Relaxed surfaces of Sc2GaTc3 (P63/mmc)

Miller indices refer to the conventional cell with roughly a = 5.1 Å, c = 8.7 Å. A slab's termination, or an adsorbate's site, needn't be the most stable one. Unless it was free, the lattice is the bulk crystal's, which may come from another functional.

A (0001) slab with N added as an adsorbate (2 Ga, 1 N, 4 Sc and 6 Tc atoms), relaxed in RPBE with the first 7 atoms held:
13
Lattice="5.2332 0 0 -2.6166 4.5321 0 0 0 23.0441" pbc="T T F"
Ga 0 0 6.148
Sc 0 3.021 6.836
Tc 1.324 0.764 8.367
Tc 3.909 0.764 8.367
Tc 2.617 3.003 8.367
Sc 0 3.021 9.971
Ga 0 0 10.573
Sc 2.617 1.456 11.18
Tc -1.376 3.696 12.705
Tc 1.376 3.696 12.705
Tc 0 1.476 12.851
N 0 3.226 14.128
Sc 2.617 0.875 14.293

A (0001) slab (2 Ga, 4 Sc and 6 Tc atoms), relaxed in RPBE with the first 7 atoms held:
12
Lattice="5.2332 0 0 -2.6166 4.5321 0 0 0 23.0441" pbc="T T F"
Ga 0 0 6.148
Sc 0 3.021 6.836
Tc 1.324 0.764 8.367
Tc 3.909 0.764 8.367
Tc 2.617 3.003 8.367
Sc 0 3.021 9.971
Ga 0 0 10.573
Sc 2.618 1.511 11.111
Tc 0.007 1.535 12.735
Tc -1.284 3.77 12.735
Tc 1.296 3.769 12.736
Sc 2.627 1.517 14.132

A (0001) slab with O added as an adsorbate (2 Ga, 1 O, 4 Sc and 6 Tc atoms), relaxed in RPBE with the first 7 atoms held:
13
Lattice="5.2332 0 0 -2.6166 4.5321 0 0 0 23.0441" pbc="T T F"
Ga 0 0 6.148
Sc 0 3.021 6.836
Tc 1.324 0.764 8.367
Tc 3.909 0.764 8.367
Tc 2.617 3.003 8.367
Sc 0 3.021 9.971
Ga 0 0 10.573
Sc 2.648 1.514 11.092
Tc -1.173 3.778 12.646
Tc 1.301 3.735 12.748
Tc 0.127 1.51 12.761
Sc 2.769 1.555 14.193
O 4.343 0.463 14.374

A (0001) slab with O added as an adsorbate (2 Ga, 1 O, 4 Sc and 6 Tc atoms), relaxed in RPBE with the first 7 atoms held:
13
Lattice="5.2332 0 0 -2.6166 4.5321 0 0 0 23.0441" pbc="T T F"
Ga 0 0 6.148
Sc 0 3.021 6.836
Tc 1.324 0.764 8.367
Tc 3.909 0.764 8.367
Tc 2.617 3.003 8.367
Sc 0 3.021 9.971
Ga 0 0 10.573
Sc 2.596 1.523 11.16
Tc -0.133 1.493 12.705
Tc 1.259 3.914 12.704
Tc -1.355 3.815 12.838
Sc 2.123 1.818 14.215
O 0.241 2.886 14.182

A (0001) slab with O added as an adsorbate (2 Ga, 1 O, 4 Sc and 6 Tc atoms), relaxed in RPBE with the first 7 atoms held:
13
Lattice="5.2332 0 0 -2.6166 4.5321 0 0 0 23.0441" pbc="T T F"
Ga 0 0 6.148
Sc 0 3.021 6.836
Tc 1.324 0.764 8.367
Tc 3.909 0.764 8.367
Tc 2.617 3.003 8.367
Sc 0 3.021 9.971
Ga 0 0 10.573
Sc 2.596 1.501 11.092
Tc 1.154 3.692 12.621
Tc -0.066 1.44 12.787
Tc -1.406 3.763 12.787
Sc 2.488 1.444 14.184
O -1.094 2.398 14.383
